Relaxed structures from a DFT study of these cases:
- HfCl4 adsorbed on a full inhibitor layer of butanethiol (bound by BuSH + OH* → C4H9S* + H2O; 2.7 per nm²) on amorphous TiO2 with 4.1 OH per nm²
- the reaction O-H* + HfCl4 → O-HfCl3* + HCl at a full inhibitor layer of butanethiol (bound by BuSH + OH* → C4H9S* + H2O; 2.7 per nm²) on amorphous TiO2 with 4.1 OH per nm²
- the reaction [C4H9S]* + HfCl4 → Cl* + [C4H9S]HfCl3 at a full inhibitor layer of butanethiol (bound by BuSH + OH* → C4H9S* + H2O; 2.7 per nm²) on amorphous TiO2 with 4.1 OH per nm²
- HfCl4 adsorbed on a full inhibitor layer of butanethiol (bound by BuSH + OH* → C4H9S* + H2O; 2.7 per nm²), less one molecule per cell, on amorphous TiO2 with 4.1 OH per nm²
- the reaction [C4H9S]* + HfCl4 → Cl* + [C4H9S]HfCl3* at a full inhibitor layer of butanethiol (bound by BuSH + OH* → C4H9S* + H2O; 2.7 per nm²), less one molecule per cell, on amorphous TiO2 with 4.1 OH per nm²
- the reaction O-H* + HfCl4 → O-HfCl3* + HCl at a full inhibitor layer of butanethiol (bound by BuSH + OH* → C4H9S* + H2O; 2.7 per nm²), less one molecule per cell, on amorphous TiO2 with 4.1 OH per nm²

They can include metastable forms and reference structures, such as a clean host or a free molecule. Learned potentials proposed many of the starting structures, and made any amorphous part.

A slab (C16H38O71S4Ti36), relaxed in r2SCAN+rVV10 with the first 47 atoms held:
165
Lattice="13 0 0 -6.5 11.2583 0 0 0 30" pbc="T T F"
O 7.145 3.862 6
O -3.152 5.491 6.403
O 4.19 3.112 6.476
O 3.922 0.177 6.751
Ti 8.773 4.061 6.781
O -2.293 8.465 6.923
O 9.6 2.466 7.042
Ti 5.65 3.967 7.07
Ti -2.344 6.75 7.475
Ti 3.905 1.723 7.724
O 5.365 5.664 7.66
Ti -2.189 10.043 7.885
O -0.652 6.258 7.987
Ti 9.406 1.253 8.396
O 8.118 4.448 8.43
O 4.618 8.38 8.356
O 4.009 11.092 8.418
O 5.609 2.754 8.466
O 7.615 0.843 8.588
O 2.293 1.978 8.579
O -0.467 9.516 8.633
O -3.709 9.711 8.83
Ti 5.281 6.845 9.042
O 4.681 0.531 9.054
O -3.212 6.684 9.059
O 7.301 7.459 9.077
O 1.489 4.777 9.332
O 6.505 10.214 9.357
Ti 4.756 9.804 9.48
Ti 6.247 1.338 9.596
Ti 8.244 5.801 9.605
Ti 0.101 5.889 9.558
Ti -5.105 9.102 9.731
O 9.809 2.031 9.945
O 3.756 6.204 9.909
Ti 1.299 1.832 10.098
Ti 0.307 9.35 10.187
O 2.165 9.78 10.227
O -0.526 1.768 10.281
O 6.402 5.481 10.282
O 0.693 7.411 10.531
Ti 2.87 4.807 10.566
O -1.097 5.112 10.661
O 4.293 3.589 10.766
O 5.373 8.192 10.752
O -0.17 11.157 10.923
O 1.778 0.325 10.963
O 6.791 2.584 11.088
Ti 10.987 1.414 11.195
O 8.908 5.056 11.163
O 1.809 3.086 11.333
O -1.348 8.972 11.327
O 4.391 10.719 11.253
Ti 5.796 4.263 11.447
O -4.418 8.73 11.432
Ti -2.443 4.941 11.837
Ti 2.683 10.127 11.952
O 1.942 5.519 12.1
O 8.818 0.719 12.191
O 10.694 3.049 12.154
O 4.638 5.609 12.309
Ti 1.537 7.311 12.287
O 3.141 8.154 12.317
Ti -2.862 8.568 12.299
Ti 5.086 7.522 12.375
O -2.394 6.769 12.514
O 0.958 9.352 12.451
Ti 2.171 0.076 12.735
Ti 7.493 1.848 12.675
Ti -0.728 10.407 12.669
O -2.69 10.551 12.75
O 6.806 6.94 12.978
O 11.892 1.172 13.074
Ti 1.864 3.395 13.208
O 6.214 3.939 13.355
O 6.281 0.76 13.456
O 5.547 8.988 13.452
O 2.205 1.648 13.554
O -5.53 10.34 13.673
O -2.154 4.754 13.779
Ti -1.474 2.972 13.885
O 0.25 3.618 13.944
O 0.602 6.954 13.915
H 0.341 6.028 14.04
O -3.721 8.188 14.043
Ti 7.344 8.305 14.01
Ti 5.49 10.822 13.957
O 8.318 2.727 14.088
Ti 4.692 5.037 14.132
O -1.023 9.303 14.148
O 3.586 10.465 14.077
O 3.193 4.059 14.259
Ti -2.841 6.447 14.403
O 4.239 6.797 14.486
H 7.242 0.36 14.843
Ti 7.417 4.315 14.996
O 8.612 5.631 14.975
O 8.013 0.374 15.448
O 10.659 2.455 15.377
Ti -0.261 8.269 15.386
O -1.544 6.867 15.516
H -3.068 11.232 15.544
H 4.267 1.519 15.567
O 5.892 5.135 15.583
O 1.475 8.906 15.63
O 6.785 7.916 15.665
Ti 2.853 10.025 15.719
Ti 8.95 2.003 15.834
S 12.548 0.366 16.029
Ti 5.049 7.362 16.051
H -4.953 10.279 16.108
C 3.741 0.797 16.196
H 1.932 1.975 16.186
H 0.502 4.07 16.341
O 4.157 8.887 16.345
O 7.95 3.313 16.487
H 1.822 6.239 16.622
H -3.145 8.579 16.755
H 4.456 0.377 16.908
C 2.566 1.454 16.909
C -5.583 10.748 16.863
C 0.202 4.192 17.384
H -0.704 4.805 17.395
S -0.892 9.088 17.469
H 6.965 9.959 17.464
S 9.692 0.408 17.639
H 2.951 2.222 17.586
H 8.308 6.791 17.554
H 7.3 0.036 17.741
C 1.705 0.481 17.715
C 1.62 6.255 17.702
C -2.634 8.586 17.721
H -0.06 3.203 17.765
S 4.402 6.18 17.94
H -2.212 6.495 17.856
H 0.731 6.881 17.86
H 2.226 4.24 18.126
C 1.316 4.845 18.189
H 2.826 7.991 18.196
H -3.075 9.384 18.319
H 1.01 1.032 18.355
C 2.789 6.924 18.413
C -2.773 7.242 18.421
H -4.155 11.158 18.389
C 8.071 0.207 18.493
C 8.767 6.8 18.549
H 7.728 2.315 18.768
H 8.745 5.765 18.903
H 7.899 8.708 19.149
H 1.654 10.554 19.09
H 5.599 1.065 19.174
H 1.041 4.891 19.249
C 7.712 1.399 19.366
H -2.31 7.304 19.413
H 2.699 6.798 19.496
C 7.94 7.67 19.489
H 6.913 7.308 19.554
C 6.324 1.228 19.979
H 8.46 1.524 20.156
H 5.882 3.34 20.19
H 8.366 7.671 20.496
H 6.304 0.323 20.596
C 5.91 2.438 20.806
H 4.92 2.301 21.243
H 6.614 2.615 21.624

A slab (C16Cl4H38HfO71S4Ti36), relaxed in r2SCAN+rVV10 with the first 47 atoms held:
170
Lattice="13 0 0 -6.5 11.2583 0 0 0 30" pbc="T T F"
O 7.145 3.862 6
O -3.152 5.491 6.403
O 4.19 3.112 6.476
O 3.922 0.177 6.751
Ti 8.773 4.061 6.781
O -2.293 8.465 6.923
O 9.6 2.466 7.042
Ti 5.65 3.967 7.07
Ti -2.344 6.75 7.475
Ti 3.905 1.723 7.724
O 5.365 5.664 7.66
Ti -2.189 10.043 7.885
O -0.652 6.258 7.987
Ti 9.406 1.253 8.396
O 8.118 4.448 8.43
O 4.618 8.38 8.356
O 4.009 11.092 8.418
O 5.609 2.754 8.466
O 7.615 0.843 8.588
O 2.293 1.978 8.579
O -0.467 9.516 8.633
O -3.709 9.711 8.83
Ti 5.281 6.845 9.042
O 4.681 0.531 9.054
O -3.212 6.684 9.059
O 7.301 7.459 9.077
O 1.489 4.777 9.332
O 6.505 10.214 9.357
Ti 4.756 9.804 9.48
Ti 6.247 1.338 9.596
Ti 8.244 5.801 9.605
Ti 0.101 5.889 9.558
Ti -5.105 9.102 9.731
O 9.809 2.031 9.945
O 3.756 6.204 9.909
Ti 1.299 1.832 10.098
Ti 0.307 9.35 10.187
O 2.165 9.78 10.227
O -0.526 1.768 10.281
O 6.402 5.481 10.282
O 0.693 7.411 10.531
Ti 2.87 4.807 10.566
O -1.097 5.112 10.661
O 4.293 3.589 10.766
O 5.373 8.192 10.752
O -0.17 11.157 10.923
O 1.778 0.325 10.963
O 6.779 2.558 11.146
Ti 10.995 1.415 11.211
O 8.906 5.047 11.16
O -1.376 8.977 11.245
O 4.369 10.726 11.236
O 1.802 3.089 11.335
O -4.389 8.77 11.438
Ti 5.795 4.268 11.457
Ti -2.443 4.937 11.839
Ti 2.68 10.081 11.895
O 1.956 5.525 12.095
O 10.692 3.038 12.169
O 8.854 0.647 12.315
O 4.658 5.658 12.317
Ti 1.528 7.313 12.28
Ti -2.817 8.581 12.309
Ti 5.111 7.601 12.406
O 3.135 8.192 12.361
O 0.941 9.335 12.409
O -2.415 6.768 12.501
Ti -0.729 10.419 12.645
Ti 2.191 0.109 12.733
Ti 7.509 1.785 12.723
O -2.666 10.615 12.71
O 6.807 7.025 12.971
O 11.875 1.154 13.143
Ti 1.878 3.417 13.209
O 6.184 3.978 13.396
O 5.535 9.122 13.414
O 6.327 0.678 13.535
O 2.264 1.682 13.568
O -5.468 10.389 13.731
O -2.126 4.77 13.769
Ti -1.456 2.959 13.9
O 0.556 6.923 13.856
O -1.137 9.127 13.928
O 0.272 3.626 13.95
H 0.283 5.997 13.972
Ti 7.362 8.394 14.003
O 8.263 2.684 14.134
Ti 4.704 5.091 14.119
O -3.732 8.17 14.055
O 3.197 4.142 14.248
Ti 5.554 10.876 14.176
Ti -2.842 6.448 14.401
O 4.298 6.894 14.524
O 3.81 10.582 14.787
Ti 7.404 4.31 15.026
O 8.614 5.598 14.952
H 7.251 0.267 15.136
Ti -0.312 8.295 15.295
O 10.654 2.509 15.379
O -1.538 6.871 15.526
O 1.442 8.984 15.486
H 2.165 0.419 15.602
O 5.895 5.23 15.606
O 6.727 7.997 15.616
H 1.966 6.15 15.662
O 7.984 0.351 15.773
H 4.298 1.075 15.852
Ti 8.977 2.011 15.923
Ti 5.111 7.222 16.12
S -0.155 0.3 16.225
Ti 2.771 9.985 16.165
H 3.921 2.713 16.414
C 1.647 0.145 16.517
O 7.958 3.344 16.518
H -0.048 5.016 16.464
H 1.318 3.922 16.56
C 4.323 1.742 16.718
C 1.798 6.014 16.73
O 4.129 8.679 16.804
H -4.64 10.358 16.75
H 5.374 1.885 16.988
C 0.89 4.826 17.004
H -3.225 8.167 17.012
H 1.347 6.925 17.135
S -1.137 9.39 17.142
H 1.646 2.075 17.44
S 3.461 5.821 17.496
C 2.032 1.077 17.662
S 9.911 0.739 17.761
C -2.576 8.494 17.829
C 3.54 1.18 17.9
H -1.589 6.617 18.068
H 3.948 0.202 18.172
H -0.488 2.722 18.166
H -1.534 4.133 18.228
H 7.563 0.836 18.385
Cl 6.167 6.927 18.375
H -3.121 9.236 18.415
C 0.569 4.601 18.478
Cl 1.827 9.099 18.546
H 1.53 0.749 18.577
H 8.988 6.255 18.602
C -0.634 3.685 18.662
C -2.14 7.321 18.696
H 3.69 1.829 18.768
H 8.603 3.158 18.811
C 8.503 1.001 18.921
Hf 3.97 8.026 18.917
H 1.446 4.189 18.986
H 0.376 5.57 18.955
C -3.313 6.609 19.37
H -1.44 7.683 19.458
C 8.545 2.375 19.571
H 8.596 0.217 19.672
H -0.833 3.49 19.717
H 6.41 2.456 19.798
H -2.926 5.712 19.864
H -4.543 8.327 19.923
Cl 5.154 9.824 19.855
H 9.446 2.461 20.187
H 7.263 4.761 20.21
C 7.299 2.611 20.422
C -4.048 7.472 20.388
Cl 3.323 6.923 20.876
H 8.179 6.903 20.905
C 7.267 4.016 21.007
H -3.354 7.854 21.142
H 7.25 1.864 21.221
H 6.376 4.177 21.616
H 8.142 4.202 21.634

A slab (C12ClH29O71S3Ti36), relaxed in r2SCAN+rVV10 with the first 47 atoms held:
152
Lattice="13 0 0 -6.5 11.2583 0 0 0 30" pbc="T T F"
O 7.145 3.862 6
O -3.152 5.491 6.403
O 4.19 3.112 6.476
O 3.922 0.177 6.751
Ti 8.773 4.061 6.781
O -2.293 8.465 6.923
O 9.6 2.466 7.042
Ti 5.65 3.967 7.07
Ti -2.344 6.75 7.475
Ti 3.905 1.723 7.724
O 5.365 5.664 7.66
Ti -2.189 10.043 7.885
O -0.652 6.258 7.987
Ti 9.406 1.253 8.396
O 8.118 4.448 8.43
O 4.618 8.38 8.356
O 4.009 11.092 8.418
O 5.609 2.754 8.466
O 7.615 0.843 8.588
O 2.293 1.978 8.579
O -0.467 9.516 8.633
O -3.709 9.711 8.83
Ti 5.281 6.845 9.042
O 4.681 0.531 9.054
O -3.212 6.684 9.059
O 7.301 7.459 9.077
O 1.489 4.777 9.332
O 6.505 10.214 9.357
Ti 4.756 9.804 9.48
Ti 6.247 1.338 9.596
Ti 8.244 5.801 9.605
Ti 0.101 5.889 9.558
Ti -5.105 9.102 9.731
O 9.809 2.031 9.945
O 3.756 6.204 9.909
Ti 1.299 1.832 10.098
Ti 0.307 9.35 10.187
O 2.165 9.78 10.227
O -0.526 1.768 10.281
O 6.402 5.481 10.282
O 0.693 7.411 10.531
Ti 2.87 4.807 10.566
O -1.097 5.112 10.661
O 4.293 3.589 10.766
O 5.373 8.192 10.752
O -0.17 11.157 10.923
O 1.778 0.325 10.963
O 6.787 2.581 11.083
Ti 10.989 1.413 11.198
O 8.907 5.047 11.159
O 1.803 3.082 11.342
O -1.353 8.972 11.324
O 4.391 10.713 11.257
Ti 5.799 4.263 11.448
O -4.408 8.726 11.425
Ti -2.445 4.933 11.837
Ti 2.681 10.123 11.942
O 1.948 5.52 12.098
O 8.818 0.706 12.196
O 10.694 3.042 12.157
O 4.652 5.624 12.331
Ti 1.532 7.306 12.288
Ti -2.863 8.562 12.307
Ti 5.085 7.532 12.375
O 3.143 8.156 12.351
O 0.956 9.348 12.448
O -2.411 6.762 12.516
Ti 2.174 0.083 12.725
Ti 7.485 1.834 12.674
Ti -0.732 10.4 12.667
O -2.693 10.557 12.749
O 6.809 6.953 12.994
O 11.917 1.183 13.061
Ti 1.863 3.388 13.217
O 6.238 3.932 13.337
O 6.278 0.748 13.459
O 5.527 8.982 13.472
O 2.191 1.639 13.584
O -5.545 10.333 13.623
O -2.163 4.743 13.778
Ti -1.459 2.959 13.891
O 0.567 6.925 13.885
O 0.259 3.632 13.973
H 0.303 5.997 14
O -3.742 8.185 14.047
Ti 7.329 8.311 14.026
Ti 5.512 10.832 13.966
O 8.308 2.681 14.104
Ti 4.718 5.017 14.149
O -1.049 9.285 14.129
O 3.621 10.522 14.149
O 3.213 4.045 14.241
Ti -2.868 6.429 14.404
O 4.277 6.763 14.597
H 7.216 0.337 14.891
Ti 7.426 4.265 15.012
O 8.582 5.621 14.979
H 4.218 1.85 15.44
O 10.666 2.435 15.37
Ti -0.276 8.246 15.364
O 7.982 0.341 15.501
O -1.568 6.851 15.508
O 5.875 4.994 15.616
O 1.471 8.858 15.572
H -4.553 10.918 15.642
H 4.236 0.1 15.698
O 6.764 7.936 15.697
Ti 2.824 10.003 15.734
Ti 8.967 1.965 15.845
S 12.653 0.289 16.046
Ti 5.066 7.391 16.133
C 4.384 1.067 16.186
H 1.84 2.12 16.258
O 4.144 8.895 16.365
C 1.405 0.034 16.51
H 5.432 1.103 16.498
O 7.999 3.286 16.506
H -3.127 8.595 16.737
C 1.978 1.35 17.023
H -5.082 10.519 17.282
C 3.463 1.261 17.385
S -0.858 9.057 17.449
S 9.745 0.391 17.628
H 8.28 6.794 17.625
C -2.618 8.618 17.704
H 0.879 11.143 17.823
H 1.403 1.666 17.898
H 3.736 2.188 17.9
H -2.259 6.518 17.909
H 3.619 0.453 18.109
Cl 4.713 6.363 18.09
H -3.038 9.447 18.276
C -2.792 7.303 18.45
C 8.159 0.153 18.538
C 8.737 6.914 18.614
H 7.648 2.238 18.675
H 7.813 8.866 18.92
H 8.693 5.93 19.09
H 1.822 10.548 19.187
H 5.68 0.795 19.31
C 7.746 1.376 19.341
H -2.318 7.39 19.433
C 7.927 7.909 19.436
H 6.924 7.532 19.634
C 6.413 1.14 20.047
H 5.756 3.205 20.007
H 8.523 1.627 20.07
H -4.589 8.108 20.397
C 5.898 2.399 20.731
H 6.52 0.329 20.774
H 4.942 2.221 21.225
H 6.603 2.755 21.486

A slab (C12Cl4H30HfO72S3Ti36), relaxed in r2SCAN+rVV10 with the first 47 atoms held:
158
Lattice="13 0 0 -6.5 11.2583 0 0 0 27.5" pbc="T T F"
O 7.145 3.862 6
O -3.152 5.491 6.403
O 4.19 3.112 6.476
O 3.922 0.177 6.751
Ti 8.773 4.061 6.781
O -2.293 8.465 6.923
O 9.6 2.466 7.042
Ti 5.65 3.967 7.069
Ti -2.344 6.75 7.476
Ti 3.905 1.723 7.724
O 5.365 5.664 7.66
Ti -2.189 10.043 7.885
O -0.652 6.258 7.987
Ti 9.406 1.253 8.396
O 8.118 4.448 8.43
O 4.618 8.38 8.356
O 4.009 11.092 8.418
O 5.609 2.754 8.466
O 7.615 0.843 8.588
O 2.293 1.978 8.579
O -0.467 9.516 8.633
O -3.709 9.711 8.83
Ti 5.281 6.845 9.042
O 4.681 0.531 9.054
O -3.212 6.684 9.059
O 7.301 7.459 9.077
O 1.489 4.777 9.332
O 6.505 10.214 9.357
Ti 4.756 9.804 9.48
Ti 6.247 1.338 9.596
Ti 8.244 5.801 9.605
Ti 0.101 5.889 9.558
Ti -5.105 9.102 9.731
O 9.809 2.031 9.945
O 3.756 6.204 9.909
Ti 1.299 1.832 10.098
Ti 0.307 9.35 10.187
O 2.165 9.78 10.227
O -0.526 1.768 10.281
O 6.402 5.481 10.282
O 0.693 7.411 10.531
Ti 2.87 4.807 10.566
O -1.097 5.112 10.661
O 4.293 3.589 10.766
O 5.373 8.192 10.752
O -0.17 11.157 10.923
O 1.778 0.325 10.963
O 6.781 2.577 11.127
Ti 10.992 1.409 11.201
O 8.897 5.04 11.156
O 4.373 10.719 11.244
O 1.801 3.09 11.334
O -1.353 8.967 11.302
O -4.419 8.723 11.432
Ti 5.794 4.273 11.463
Ti -2.449 4.925 11.825
Ti 2.677 10.097 11.921
O 1.955 5.52 12.099
O 10.692 3.031 12.158
O 8.829 0.672 12.263
O 4.65 5.636 12.336
Ti 1.533 7.314 12.282
O 3.14 8.173 12.349
Ti -2.853 8.562 12.288
Ti 5.099 7.569 12.385
O 0.948 9.332 12.425
O -2.411 6.759 12.488
Ti 2.195 0.115 12.736
Ti 7.494 1.81 12.703
Ti -0.734 10.402 12.67
O -2.683 10.562 12.718
O 6.808 6.981 12.941
O 11.896 1.157 13.105
Ti 1.887 3.433 13.212
O 6.208 3.965 13.408
O 5.555 9.074 13.394
O 6.278 0.736 13.476
O 2.273 1.693 13.554
O -2.142 4.754 13.748
O -5.485 10.366 13.67
Ti -1.446 2.974 13.885
O 0.588 6.929 13.884
Ti 7.369 8.359 13.946
O 0.281 3.639 13.955
H 0.289 6.01 13.988
O -3.709 8.174 14.034
O 8.294 2.674 14.14
Ti 4.727 5.072 14.149
O -1.048 9.281 14.111
Ti 5.535 10.859 14.076
O 3.21 4.138 14.266
Ti -2.848 6.431 14.385
O 3.701 10.519 14.423
O 4.3 6.872 14.557
O 8.616 5.577 14.976
H 7.135 0.291 15.077
Ti 7.419 4.28 15.078
H 4.546 1.646 15.219
Ti -0.25 8.258 15.348
O 10.69 2.513 15.369
H -3.704 11.001 15.361
O -1.515 6.828 15.45
O 1.49 8.946 15.491
O 7.923 0.344 15.645
O 5.901 5.201 15.646
O 6.764 7.965 15.566
Ti 8.987 1.946 15.843
H 2.013 6.399 15.929
Ti 2.802 10.068 15.964
S -0.161 0.436 16.079
Ti 5.117 7.288 16.123
H 2.291 2.069 16.192
C 4.422 1.753 16.301
C -3.863 11.224 16.421
O 8.011 3.275 16.532
H 4.674 2.78 16.581
H 0.24 4.876 16.611
O 4.209 8.861 16.647
C 2.995 1.413 16.713
H 1.777 4.03 16.689
H -5.42 9.729 16.71
H 5.138 1.087 16.791
O 9.843 0.554 16.947
C -5.253 10.795 16.86
C 1.897 6.153 16.986
H -3.174 8.015 16.97
H -3.158 10.573 16.951
H 10.805 0.619 17.114
C 1.189 4.819 17.166
S -0.997 8.98 17.412
H 1.339 6.955 17.479
S 3.588 6.117 17.72
H 2.868 1.605 17.785
H -1.66 6.137 17.771
H 8.823 5.941 17.868
C -2.537 8.092 17.855
H -5.401 10.999 17.923
H -0.765 3.148 18.12
H 0.756 2.305 18.37
Cl 6.273 7.337 18.393
H 10.199 3.968 18.497
C -2.267 6.725 18.465
Cl 1.984 9.589 18.457
C 0.894 4.455 18.615
H -3.049 8.739 18.574
C 0.144 3.135 18.728
C 9.441 5.975 18.772
Hf 4.105 8.511 18.843
H 0.31 5.26 19.073
H 1.832 4.401 19.176
C 9.692 4.558 19.265
H -1.676 6.848 19.379
Cl 5.291 10.467 19.417
H 8.757 4.051 19.507
H 8.863 6.532 19.515
H -0.145 2.919 19.758
H 10.324 4.551 20.156
Cl 3.577 7.674 20.953

A slab (C12Cl4H30HfO72S3Ti36), relaxed in r2SCAN+rVV10 with the first 47 atoms held:
158
Lattice="13 0 0 -6.5 11.2583 0 0 0 27.5" pbc="T T F"
O 7.145 3.862 6
O -3.152 5.491 6.403
O 4.19 3.112 6.476
O 3.922 0.177 6.751
Ti 8.773 4.061 6.781
O -2.293 8.465 6.923
O 9.6 2.466 7.042
Ti 5.65 3.967 7.069
Ti -2.344 6.75 7.476
Ti 3.905 1.723 7.724
O 5.365 5.664 7.66
Ti -2.189 10.043 7.885
O -0.652 6.258 7.987
Ti 9.406 1.253 8.396
O 8.118 4.448 8.43
O 4.618 8.38 8.356
O 4.009 11.092 8.418
O 5.609 2.754 8.466
O 7.615 0.843 8.588
O 2.293 1.978 8.579
O -0.467 9.516 8.633
O -3.709 9.711 8.83
Ti 5.281 6.845 9.042
O 4.681 0.531 9.054
O -3.212 6.684 9.059
O 7.301 7.459 9.077
O 1.489 4.777 9.332
O 6.505 10.214 9.357
Ti 4.756 9.804 9.48
Ti 6.247 1.338 9.596
Ti 8.244 5.801 9.605
Ti 0.101 5.889 9.558
Ti -5.105 9.102 9.731
O 9.809 2.031 9.945
O 3.756 6.204 9.909
Ti 1.299 1.832 10.098
Ti 0.307 9.35 10.187
O 2.165 9.78 10.227
O -0.526 1.768 10.281
O 6.402 5.481 10.282
O 0.693 7.411 10.531
Ti 2.87 4.807 10.566
O -1.097 5.112 10.661
O 4.293 3.589 10.766
O 5.373 8.192 10.752
O -0.17 11.157 10.923
O 1.778 0.325 10.963
O 6.782 2.579 11.125
Ti 10.994 1.411 11.202
O 8.897 5.038 11.155
O 4.373 10.72 11.245
O 1.8 3.093 11.33
O -1.346 8.966 11.32
O -4.439 8.728 11.437
Ti 5.795 4.272 11.463
Ti -2.448 4.92 11.823
Ti 2.676 10.099 11.918
O 1.962 5.516 12.104
O 10.685 3.03 12.164
O 8.826 0.667 12.269
O 4.658 5.64 12.336
Ti 1.543 7.318 12.279
Ti -2.867 8.556 12.275
Ti 5.112 7.569 12.388
O 3.148 8.175 12.351
O 0.953 9.326 12.428
O -2.42 6.758 12.478
Ti 2.211 0.12 12.733
Ti 7.489 1.81 12.702
Ti -0.73 10.395 12.688
O -2.68 10.539 12.737
O 6.818 6.987 12.956
O 11.902 1.167 13.096
Ti 1.905 3.445 13.207
O 6.215 3.969 13.406
O 5.577 9.087 13.378
O 6.266 0.749 13.475
O 2.323 1.703 13.533
O -2.107 4.762 13.742
O -5.471 10.397 13.693
Ti -1.432 2.969 13.885
O 0.595 6.932 13.879
O 0.304 3.622 13.96
H 0.286 6.016 13.977
O -3.694 8.184 14.028
Ti 7.378 8.376 13.953
O 8.292 2.673 14.139
Ti 5.534 10.862 14.068
Ti 4.742 5.082 14.15
O -0.99 9.342 14.18
O 3.224 4.148 14.273
Ti -2.835 6.432 14.378
O 3.722 10.527 14.442
O 4.326 6.885 14.556
O 8.634 5.573 14.969
H 7.158 0.27 15.061
Ti 7.431 4.281 15.075
O 10.685 2.528 15.364
O -1.506 6.84 15.44
Ti -0.209 8.246 15.366
O 1.538 8.922 15.511
O 7.942 0.331 15.632
O 5.92 5.21 15.644
O 6.786 7.995 15.577
H 4.708 2.23 15.704
Ti 8.994 1.947 15.839
H 2.237 1.655 15.858
H 2.07 6.305 15.879
H -4.695 10.358 15.928
Ti 2.823 10.063 15.989
H -2.453 11.135 16.007
S 12.765 0.361 16.121
Ti 5.147 7.29 16.127
O 8.026 3.278 16.532
H 0.255 4.862 16.617
C -5.066 11.088 16.647
C 2.377 1.024 16.737
C 4.789 1.776 16.698
H 1.764 3.973 16.749
O 4.223 8.849 16.661
C 3.836 0.592 16.811
H 5.822 1.462 16.854
C 1.936 6.113 16.944
O 9.83 0.571 16.971
H -3.114 8.046 16.981
H 10.77 0.641 17.222
C 1.197 4.804 17.182
H 4.563 2.551 17.436
H 1.38 6.943 17.39
S -0.891 8.88 17.47
H 2.126 1.634 17.608
H -5.202 10.583 17.606
H 4.022 0.054 17.745
S 3.613 6.094 17.706
H -1.736 6.069 17.781
H 8.755 6.007 17.891
C -2.485 8.079 17.875
H -0.955 3.463 18.224
Cl 6.282 7.301 18.393
H 0.422 2.41 18.501
C -2.298 6.695 18.48
Cl 2.023 9.606 18.477
H 9.956 3.963 18.638
C 0.877 4.534 18.647
H -2.969 8.748 18.592
C -0.05 3.34 18.824
C 9.363 6.04 18.801
Hf 4.126 8.485 18.848
H 0.412 5.43 19.074
H 1.806 4.38 19.204
C 9.5 4.635 19.368
H -1.693 6.779 19.389
Cl 5.362 10.415 19.416
H 8.817 6.671 19.509
H 8.525 4.222 19.63
H -0.352 3.213 19.864
H 10.126 4.627 20.263
Cl 3.579 7.648 20.953
